Relaxed structures from a DFT study of an O vacancy holding one H in amorphous InGaZnO4 (cooled at 270 K/ps)

They can include metastable forms and reference structures, such as a clean host or a free molecule. Learned potentials proposed many of the starting structures, and made any amorphous part.

A periodic cell (Ga24HIn24O95Zn24, charge +1), relaxed in HSE06:
168
Lattice="12.9558 0 0 0 12.9558 0 0 0 12.9558" pbc="T T T"
O 4.536 4.413 0.177
O 9.432 6.883 0.423
Zn 4.536 12.009 0.358
Zn 4.696 2.311 0.536
Ga 10.192 5.219 0.464
O 10.377 1.302 0.703
Zn 7.634 3.511 0.732
Ga 1.913 10.661 0.843
Ga 5.254 6.05 0.964
O 5.932 10.64 0.965
O 7.829 12.811 1.079
H 10.654 0.527 1.205
Zn 0.288 0.195 1.292
O 2.132 1.11 1.296
O 11.737 4.591 1.287
O 3.694 6.995 1.337
O 9.377 3.829 1.355
In 0.488 5.76 1.414
O 10.003 9.985 1.369
O 1.827 4.149 1.49
O 12.194 7.558 1.462
O 0.334 11.26 1.519
O 4.858 0.487 1.606
O 6.264 2.649 1.817
Zn 10.051 8.047 1.776
O 12.533 1.902 1.923
Ga 10.92 2.92 1.909
Zn 8.851 11.405 1.99
Ga 1.276 2.568 2.144
O 3.169 10.246 2.078
Ga 6.577 0.813 2.191
O 6.169 5.463 2.436
Zn 3.693 8.346 2.696
In 11.589 10.959 2.662
Ga 5.997 10.292 2.823
Zn 3.289 0.61 2.922
O 5.631 8.544 2.969
Ga 5.777 3.836 3.243
O 1.042 6.345 3.344
O 7.725 10.721 3.345
O 10.268 7.247 3.454
O 10.394 2.278 3.56
Zn 10.804 0.404 3.701
O 4.025 3.966 3.701
In 12.325 7.518 3.707
Zn 2.764 5.526 3.836
Zn 6.185 6.903 3.807
O 7.222 0.629 3.877
O 1.643 2.142 3.897
O 12.44 9.582 3.876
Ga 3.134 10.801 3.883
O 4.923 11.389 3.871
O 2.112 12.283 4.027
O 4.404 1.44 4.318
O 7.136 3.481 4.457
O 2.998 9.082 4.481
O 4.362 6.592 4.702
Ga 3.135 2.747 4.902
Ga 7.994 1.888 5.027
Ga 8.33 11.181 4.994
O 7.568 6.627 5.065
O 9.456 12.689 5.129
Zn 11.172 2.946 5.205
In 9.359 7.655 5.253
In 5.502 12.921 5.264
In 1.121 0.545 5.394
O 11.978 0.847 5.426
O 9.354 9.755 5.531
O 2.384 4.477 5.578
Ga 4.025 8.162 5.688
In 8.157 4.739 5.762
O 11.573 7.683 5.805
Zn 12.376 9.57 5.766
O 9.332 2.802 6.028
O 12.161 4.284 6.147
O 7.031 11.584 6.224
O 2.486 1.721 6.378
Zn 3.98 5.473 6.352
O 5.38 9.196 6.375
Ga 10.8 12.755 6.413
O 6.845 1.373 6.462
O 9.763 5.864 6.495
Ga 0.971 4.48 6.769
O 11.448 11.099 6.816
O 4.232 12.289 6.793
Ga 11.582 6.089 6.855
O 3.251 7.174 7.042
O 0.889 9.479 6.987
O 0.393 6.168 7.375
O 8.467 8.17 7.519
Ga 6.65 8.493 7.536
O 0.965 12.594 7.461
O 4.84 4.385 7.639
O 7.401 4.467 7.63
In 9.831 9.813 7.577
In 7.741 12.753 7.737
O 9.807 0.526 7.847
In 1.535 7.816 7.91
In 4.734 10.679 7.919
Zn 10.294 2.483 7.97
In 6.217 2.662 8.007
In 3.004 0.54 8.05
O 1.733 3.728 8.228
Zn 8.875 6.326 8.298
O 5.767 7.098 8.269
In 0.056 10.699 8.393
O 12.163 2.152 8.604
Ga 0.085 0.599 8.795
O 11.403 9.267 8.768
O 3.39 9.382 8.828
O 6.406 9.808 8.847
O 4.334 1.98 8.888
Ga 6.247 5.394 8.857
O 10.777 6.487 8.876
O 8.845 11.16 8.889
O 6.954 0.914 9.221
O 9.751 3.783 9.219
In 3.544 3.981 9.215
O 3.971 12.085 9.523
In 4.17 7.607 9.612
O 11.969 12.235 9.56
O 1.629 1.05 9.752
O 2.05 7.146 9.788
In 0.703 3.107 9.929
O 6.343 3.612 9.928
O 7.801 5.98 9.869
In 9.973 12.621 9.893
Ga 10.884 4.997 10.016
Ga 10.991 8.031 10.025
O 4.712 5.642 10.115
Zn 7.873 9.765 10.06
O 12.646 4.849 10.215
O 1.05 10.558 10.184
In 5.203 0.71 10.402
In 3.026 10.491 10.648
In 8.303 3.675 10.736
O 9.288 8.377 10.74
O 2.27 4.385 10.803
Ga 0.926 6.093 10.778
O 10.224 1.374 11.009
O 12.336 7.327 11.057
Zn 12.679 11.342 11.334
Zn 5.56 4.573 11.501
O 4.143 8.812 11.501
O 9.966 4.927 11.597
O 3.954 1.682 11.846
In 8.06 6.767 11.804
O 11.443 9.956 11.808
O 8.936 12.098 11.782
O 5.778 12.302 11.804
Zn 11.884 1.545 11.948
O 0.545 2.517 11.921
In 1.994 0.922 11.971
O 7.566 9.845 12.005
O 7.758 2.172 12.165
O 7.31 4.82 12.315
Zn 9.6 9.843 12.29
O 0.066 12.923 12.3
Ga 9 0.912 12.414
O 2.79 11.73 12.485
O 1.485 6.293 12.568
Ga 7.215 11.588 12.584
Zn 2.6 4.45 12.68
Zn 2.895 7.757 12.694
In 12.63 8.533 12.679
Zn 5.772 9.045 12.708
O 6.215 7.198 12.801
O 1.588 9.186 12.796

A periodic cell (Ga24HIn24O95Zn24, charge +1), relaxed in r2SCAN:
168
Lattice="12.9558 0 0 0 12.9558 0 0 0 12.9558" pbc="T T T"
O 4.419 4.344 0.123
Ga 10.112 5.005 0.399
Zn 4.594 11.761 0.448
O 9.27 6.613 0.514
Zn 4.44 2.216 0.639
Zn 7.617 3.286 0.703
Ga 5.174 5.948 0.838
H 10.705 10.081 0.761
O 6.144 10.482 0.874
Ga 1.902 10.814 0.896
O 7.706 12.722 0.959
O 9.816 9.799 1.088
Zn 12.197 12.867 1.127
O 2.563 1.471 1.226
O 9.5 3.405 1.182
O 3.671 6.948 1.302
O 12.456 1.924 1.394
O 11.652 4.755 1.409
In 0.465 5.87 1.397
O 12.186 7.668 1.395
O 10.249 0.078 1.494
O 1.672 4.199 1.485
O 4.92 0.286 1.629
Zn 10.132 7.883 1.606
O 0.401 11.448 1.724
O 6.143 2.607 1.772
Zn 9.081 11.467 1.819
O 3.407 10.313 1.862
Ga 1.219 2.506 1.974
Ga 11.126 3.067 2.029
Ga 6.603 0.783 2.097
O 6.104 5.429 2.328
Zn 3.83 8.344 2.547
Ga 6.323 10.214 2.726
Zn 3.35 0.602 2.843
O 5.763 8.518 2.888
Ga 5.567 3.844 3.126
O 8.034 10.698 3.217
O 1.068 6.472 3.31
Zn 9.79 0.779 3.376
O 10.369 7.33 3.379
O 3.79 3.899 3.485
O 7.732 0.933 3.573
O 10.82 2.364 3.647
In 12.408 7.72 3.649
Zn 2.699 5.52 3.73
Zn 6.201 6.832 3.692
Ga 3.539 10.758 3.709
O 1.414 2.142 3.784
O 5.289 11.348 3.808
In 0.327 11.646 3.799
O 2.425 12.153 3.846
O 12.704 9.704 4.047
O 4.411 1.471 4.259
O 3.151 9.067 4.289
O 6.781 3.7 4.491
O 4.394 6.489 4.596
Ga 2.965 2.702 4.766
Ga 8.466 11.166 4.92
O 9.809 12.463 4.87
Ga 7.65 2.138 4.99
O 7.513 6.796 5.067
In 9.413 7.675 5.124
In 5.421 12.918 5.294
Zn 11.012 3.083 5.403
In 0.647 0.798 5.485
O 2.325 4.471 5.519
Ga 4.057 8.078 5.546
In 8.035 4.884 5.737
O 9.143 9.655 5.709
O 9.081 2.999 5.775
O 11.561 7.747 5.811
Zn 12.426 9.524 5.91
O 7.144 11.772 6.021
O 6.61 1.438 6.334
O 2.321 1.703 6.256
O 12.099 4.39 6.29
Zn 3.96 5.404 6.256
O 5.339 9.183 6.289
O 11.673 1.387 6.374
O 9.698 6.01 6.478
Ga 10.711 12.769 6.457
O 4.072 12.232 6.676
Ga 0.964 4.583 6.784
Ga 11.566 6.161 6.903
O 3.266 7.138 6.908
O 11.433 11.106 6.867
O 1.02 9.573 7.024
O 0.421 6.278 7.395
Ga 6.619 8.61 7.479
O 4.87 4.452 7.614
In 9.919 9.767 7.638
O 0.9 12.638 7.6
O 7.409 4.559 7.654
In 4.513 10.633 7.832
O 9.62 0.402 7.933
In 1.661 7.88 7.928
In 2.91 0.56 7.963
Zn 10.522 2.225 8.033
In 6.232 2.621 7.987
O 8.379 8.295 8.018
In 7.563 12.238 7.978
O 1.713 3.7 8.188
Zn 8.829 6.29 8.298
In 0.067 10.704 8.442
O 5.826 7.283 8.467
O 6.488 10.26 8.507
O 11.521 9.098 8.733
O 4.293 1.961 8.779
O 10.779 6.292 8.829
Ga 6.246 5.447 8.86
O 3.377 9.292 8.882
Ga 0.097 0.549 9.022
O 8.995 11.018 9.075
O 6.872 0.77 9.155
O 12.105 2.065 9.186
O 9.742 3.532 9.178
In 3.562 3.973 9.154
O 3.866 12.059 9.43
O 11.922 12.157 9.644
O 2.098 7.122 9.796
In 4.185 7.542 9.791
Zn 7.875 9.472 9.808
O 1.695 1.044 9.851
O 6.371 3.43 9.935
Ga 10.889 4.754 9.942
O 7.822 5.868 9.886
Ga 11.025 7.82 9.93
In 0.831 3.105 9.997
In 9.959 12.7 10.033
O 4.798 5.547 10.133
O 12.642 4.791 10.29
O 1.021 10.471 10.27
In 5.147 0.642 10.363
In 3.027 10.516 10.685
In 8.316 3.451 10.764
O 2.312 4.503 10.75
Ga 0.948 6.072 10.757
O 9.425 8.196 10.791
O 12.405 7.337 10.996
Zn 12.695 11.399 11.37
Zn 5.514 4.277 11.497
O 9.967 4.771 11.535
O 4.115 8.817 11.55
O 10.473 1.159 11.566
O 7.446 9.703 11.679
O 5.636 12.093 11.713
O 4.04 1.733 11.76
In 8.025 6.613 11.8
O 8.94 11.943 11.804
Zn 9.52 9.823 11.939
In 2.111 0.872 12.063
Zn 12.155 1.773 12.141
O 0.875 2.641 12.053
O 11.454 10.148 12.124
O 7.934 1.924 12.213
O 0.152 0 12.348
O 7.29 4.616 12.321
Ga 7.171 11.466 12.401
O 1.443 6.377 12.55
O 2.815 11.78 12.491
In 12.712 8.579 12.572
Zn 5.816 8.941 12.629
Zn 2.447 4.293 12.659
O 6.145 7.075 12.67
Zn 2.85 7.793 12.731
Ga 9.145 0.665 12.818
O 1.615 9.285 12.905

A periodic cell (Ga24HIn24O95Zn24, charge +1), relaxed in HSE06:
168
Lattice="12.9558 0 0 0 12.9558 0 0 0 12.9558" pbc="T T T"
O 4.418 4.348 0.103
Ga 10.112 5.002 0.402
Zn 4.6 11.77 0.44
O 9.27 6.607 0.506
Zn 4.444 2.2 0.634
Zn 7.626 3.286 0.701
H 10.697 10.069 0.736
Ga 5.162 5.951 0.82
O 6.151 10.481 0.872
Ga 1.905 10.818 0.902
O 7.711 12.724 0.952
O 9.813 9.795 1.078
Zn 12.207 12.87 1.141
O 2.568 1.469 1.226
O 9.501 3.423 1.207
O 3.68 6.968 1.284
O 12.459 1.933 1.384
O 11.653 4.755 1.404
In 0.461 5.86 1.395
O 12.19 7.655 1.386
O 10.25 0.075 1.498
O 1.657 4.193 1.469
O 4.932 0.283 1.638
Zn 10.131 7.877 1.599
O 6.141 2.609 1.767
O 0.431 11.478 1.757
Zn 9.086 11.46 1.815
O 3.412 10.316 1.86
Ga 1.224 2.501 1.97
Ga 11.133 3.071 2.029
Ga 6.613 0.788 2.09
O 6.081 5.432 2.309
Zn 3.85 8.354 2.539
Ga 6.333 10.228 2.725
Zn 3.354 0.6 2.849
O 5.774 8.537 2.896
Ga 5.554 3.855 3.113
O 8.037 10.718 3.227
O 1.056 6.468 3.299
Zn 9.79 0.789 3.387
O 10.393 7.378 3.378
O 3.784 3.892 3.494
O 7.732 0.96 3.566
O 10.849 2.357 3.64
In 12.424 7.739 3.634
Zn 2.689 5.514 3.749
Zn 6.208 6.835 3.67
Ga 3.564 10.752 3.703
O 1.413 2.134 3.777
O 5.305 11.353 3.823
In 0.375 11.635 3.826
O 2.452 12.138 3.854
O 12.744 9.704 4.064
O 4.396 1.461 4.281
O 3.169 9.07 4.287
O 6.76 3.73 4.48
O 4.403 6.493 4.598
Ga 2.952 2.689 4.767
Ga 8.47 11.173 4.932
O 9.811 12.465 4.884
Ga 7.62 2.17 4.973
O 7.56 6.786 5.001
In 9.431 7.683 5.114
In 5.419 12.925 5.311
Zn 10.999 3.082 5.401
In 0.627 0.793 5.495
O 2.323 4.462 5.528
Ga 4.061 8.078 5.543
O 9.062 3.031 5.724
In 8.038 4.901 5.719
O 9.143 9.653 5.713
O 11.574 7.741 5.794
Zn 12.42 9.518 5.922
O 7.165 11.808 6.036
O 6.583 1.482 6.317
O 2.294 1.695 6.259
O 12.098 4.394 6.279
Zn 3.964 5.402 6.252
O 5.328 9.179 6.311
O 11.662 1.388 6.389
O 9.703 6.029 6.463
Ga 10.705 12.769 6.472
O 4.094 12.247 6.708
Ga 0.956 4.582 6.781
Ga 11.564 6.161 6.886
O 3.259 7.138 6.893
O 11.42 11.104 6.88
O 1.001 9.553 7.055
O 0.414 6.274 7.39
Ga 6.597 8.62 7.509
O 4.87 4.443 7.616
O 7.409 4.626 7.633
In 9.903 9.77 7.64
O 0.9 12.625 7.623
In 4.502 10.635 7.843
In 1.661 7.86 7.917
O 9.626 0.391 7.964
In 2.901 0.564 7.961
In 6.203 2.624 7.985
O 8.36 8.308 8.023
In 7.554 12.227 8.001
Zn 10.546 2.201 8.081
O 1.702 3.709 8.19
Zn 8.818 6.282 8.287
O 5.813 7.293 8.493
O 6.473 10.276 8.51
In 0.056 10.693 8.453
O 11.492 9.104 8.734
O 4.272 1.97 8.787
O 10.769 6.287 8.83
Ga 6.247 5.449 8.87
O 3.383 9.291 8.884
Ga 0.114 0.527 9.051
O 6.817 0.76 9.126
In 3.548 3.981 9.138
O 8.986 11.016 9.073
O 12.127 2.043 9.216
O 9.751 3.526 9.196
O 3.848 12.05 9.436
O 11.929 12.141 9.657
O 2.095 7.113 9.781
In 4.171 7.54 9.794
Zn 7.875 9.461 9.807
O 1.707 1.044 9.854
O 6.4 3.454 9.903
Ga 10.888 4.761 9.949
O 7.817 5.889 9.897
Ga 11.016 7.815 9.923
In 0.834 3.105 9.996
In 9.973 12.67 10.041
O 4.782 5.543 10.119
O 12.64 4.787 10.291
O 1.022 10.467 10.268
In 5.119 0.617 10.351
O 2.307 4.503 10.736
In 3.017 10.51 10.678
In 8.323 3.455 10.765
Ga 0.945 6.07 10.751
O 9.43 8.196 10.798
O 12.408 7.348 10.978
Zn 12.701 11.381 11.384
Zn 5.524 4.294 11.48
O 9.973 4.76 11.542
O 4.098 8.814 11.541
O 10.489 1.112 11.565
O 7.437 9.707 11.671
O 5.646 12.102 11.712
O 4.044 1.7 11.762
In 8.022 6.601 11.807
O 8.937 11.931 11.801
Zn 9.52 9.817 11.94
O 0.889 2.624 12.035
In 2.115 0.865 12.063
Zn 12.169 1.75 12.141
O 7.977 1.935 12.213
O 11.463 10.135 12.154
O 7.294 4.608 12.31
Ga 7.17 11.463 12.399
O 0.17 12.94 12.36
O 1.423 6.378 12.546
O 2.816 11.768 12.487
Zn 2.448 4.287 12.648
In 12.706 8.558 12.57
Zn 5.814 8.939 12.611
O 6.15 7.071 12.662
Zn 2.826 7.804 12.732
Ga 9.157 0.649 12.813
O 1.586 9.289 12.928
